Relaxed crystal structures

VCoNi2 (Cmcm), relaxed in r2SCAN:
{"group": "Cmcm", "cell": {"a": 4.933, "b": 8.718, "c": 4.052}, "sites": [["V", "4c", 0, 0.3284, 0.25], ["Co", "4c", 0, 0.8343, 0.25], ["Ni", "8g", 0.2473, 0.0806, 0.25]]}

VCoNi2 (Cmcm), no spin, relaxed in r2SCAN:
{"group": "Cmcm", "cell": {"a": 4.902, "b": 8.736, "c": 4.005}, "sites": [["V", "4c", 0, 0.3256, 0.25], ["Co", "4c", 0, 0.8333, 0.25], ["Ni", "8g", 0.2482, 0.0794, 0.25]]}

VCoNi2 (I4/mmm), relaxed in r2SCAN:
{"group": "I4/mmm", "cell": {"a": 3.481, "c": 7.253}, "sites": [["V", "2a", 0, 0, 0], ["Co", "2b", 0, 0, 0.5], ["Ni", "4d", 0, 0.5, 0.25]]}

Ni2CuB (Cmcm), relaxed in r2SCAN:
{"group": "Cmcm", "cell": {"a": 2.88, "b": 8.128, "c": 6.437}, "sites": [["Cu", "4c", 0, 0.4342, 0.25], ["Ni", "8f", 0, 0.1425, 0.0608], ["B", "4c", 0, 0.7299, 0.25]]}
